Relaxed point defects in Cu2SiBeTe4 (I-4)

Each is one defect in a periodic cell, named by the atoms that it adds and removes. Nearby atoms may have rearranged, and its site needn't be the most stable one. Unless it was free, the lattice is the bulk crystal's, which may come from another functional.

One interstitial H atom (Be6Cu12HSi6Te24, charge +1), loosely relaxed in r2SCAN:
49
Lattice="2.9462 -8.8386 -5.7698 2.9462 8.8386 -5.7698 8.8386 -2.9462 5.7698" pbc="T T T"
Cu 5.881 -2.925 -8.662
Cu 5.857 2.954 -8.652
Be 8.817 0.017 -8.641
Te 4.353 -1.423 -7.271
Te 10.263 -1.402 -7.265
Te 7.388 1.454 -7.262
Te 4.362 4.476 -7.257
Te 7.377 -4.426 -7.229
Si 5.866 -5.885 -5.755
Cu 8.933 -2.986 -5.786
Si 11.769 0.011 -5.761
Si 5.817 0.07 -5.823
Cu 8.816 2.964 -5.767
Si 5.861 5.906 -5.76
Te 7.289 -7.385 -4.263
Te 4.432 -4.382 -4.273
Te 7.212 -1.588 -4.35
Te 13.185 -1.498 -4.276
Te 4.457 1.531 -4.25
Te 10.356 1.544 -4.278
Te 7.301 4.406 -4.279
Te 4.457 7.425 -4.271
Te 10.377 -4.398 -4.237
H 7.375 -0.322 -3.088
Cu 8.816 -5.89 -2.875
Be 11.777 -2.918 -2.87
Cu 2.922 0.011 -2.888
Be 5.88 3.004 -2.871
Be 11.775 2.974 -2.854
Be 5.812 -2.991 -2.819
Cu 8.872 0.101 -2.801
Te 10.327 -7.396 -1.473
Te 7.312 -4.368 -1.491
Te 4.428 -1.5 -1.478
Te 10.332 -1.518 -1.471
Te 1.425 1.533 -1.492
Te 10.337 4.405 -1.487
Te 7.28 1.587 -1.428
Cu 11.774 -11.762 0.005
Cu 11.762 -5.873 0.01
Si 8.798 -2.93 0.018
Cu 5.866 0.006 0.024
Cu 11.771 0.016 0.011
Si 8.878 2.978 0.035
Te 10.234 -4.436 1.494
Te 7.404 -1.412 1.51
Te 10.256 1.439 1.516
Cu 5.874 -2.927 2.882
Be 8.821 0.019 2.918

One interstitial H atom (Be6Cu12HSi6Te24, charge -1), loosely relaxed in r2SCAN:
49
Lattice="2.9462 -8.8386 -5.7698 2.9462 8.8386 -5.7698 8.8386 -2.9462 5.7698" pbc="T T T"
Cu 5.959 -2.933 -8.651
Te 7.447 -4.494 -7.281
Te 4.403 -1.424 -7.303
Te 10.327 -1.423 -7.316
Te 7.43 1.419 -7.292
Te 4.404 4.466 -7.312
Si 5.919 -5.916 -5.797
Cu 8.872 -2.921 -5.839
Si 5.91 -0.008 -5.806
Cu 2.99 2.93 -5.832
Cu 8.833 2.927 -5.75
Te 7.37 -7.388 -4.302
Te 4.503 -4.386 -4.317
Te 7.326 -1.534 -4.336
Te 13.237 -1.51 -4.318
Te 4.483 1.498 -4.332
Te 10.412 1.515 -4.291
Te 7.331 4.397 -4.278
Te 4.508 7.409 -4.303
Te 10.336 -4.276 -4.245
Cu 8.882 -0.038 -2.979
Be 5.948 -8.833 -2.914
Cu 2.971 -5.893 -2.934
Cu 8.828 -5.818 -2.866
Be 5.906 -2.946 -2.898
Be 11.814 -2.912 -2.896
Cu 2.956 0.001 -2.92
Be 5.908 2.928 -2.932
Be 11.756 3.015 -2.827
Te 7.299 1.438 -1.65
Te 10.381 -7.41 -1.531
Te 7.296 -4.358 -1.466
Te 4.448 -1.544 -1.521
Te 10.36 -1.517 -1.516
Te 1.447 1.459 -1.467
Te 10.247 4.217 -1.403
Cu 5.912 -0.035 -0.065
Cu 11.724 5.798 -0.06
Si 8.87 -8.824 -0.028
Cu 11.797 -5.879 -0.028
Si 2.952 -2.97 -0.021
Si 8.846 -2.937 -0.006
Si 8.445 2.539 0.365
H 7.53 1.7 1.223
Te 10.263 -4.458 1.47
Te 7.452 -1.43 1.487
Te 10.396 1.377 1.527
Cu 5.986 -3.003 2.911
Be 8.942 -0.022 2.891

One interstitial H atom (Be6Cu12HSi6Te24, atomic moments summing to 0.6 μB), relaxed in r2SCAN:
49
Lattice="2.9462 -8.8386 -5.7698 2.9462 8.8386 -5.7698 8.8386 -2.9462 5.7698" pbc="T T T"
Cu 5.905 -2.928 -8.646
Cu 5.876 2.957 -8.648
Te 7.414 -4.485 -7.282
Te 4.362 -1.403 -7.28
Te 10.293 -1.406 -7.278
Te 7.4 1.435 -7.261
Te 4.372 4.474 -7.251
Cu 8.951 -3.032 -5.859
Si 5.892 -5.878 -5.767
Si 5.876 -0.002 -5.797
Si 11.772 0.019 -5.757
Cu 2.953 -8.809 -5.747
Cu 8.824 2.939 -5.737
Te 7.267 -1.69 -4.45
Te 7.318 -7.374 -4.266
Te 4.447 -4.384 -4.278
Te 13.195 -1.487 -4.268
Te 4.458 1.497 -4.291
Te 7.295 4.385 -4.265
Te 4.483 7.424 -4.265
Te 10.379 -4.305 -4.178
Te 10.325 1.485 -4.24
Cu 8.669 -0.097 -2.985
Be 5.905 -8.817 -2.872
Cu 8.825 -5.854 -2.869
Be 5.864 -2.963 -2.867
Cu 2.918 0.002 -2.892
H 7.067 0.104 -2.862
Be 5.876 2.913 -2.894
Cu 8.841 5.88 -2.878
Be 11.77 -2.859 -2.821
Be 11.749 2.955 -2.837
Te 10.332 -7.388 -1.479
Te 7.296 -4.37 -1.468
Te 4.454 -1.499 -1.491
Te 10.28 -1.46 -1.476
Te 1.432 1.538 -1.486
Te 7.32 1.524 -1.484
Te 10.356 4.403 -1.452
Cu 11.776 -5.867 0.003
Si 2.943 -2.932 0.003
Si 8.809 -2.931 0.013
Cu 5.883 0.009 0.025
Cu 11.763 0.022 0.011
Si 8.832 3.033 0.088
Te 10.222 -4.458 1.499
Te 7.413 -1.422 1.517
Te 10.26 1.469 1.525
Be 8.84 0.031 2.912
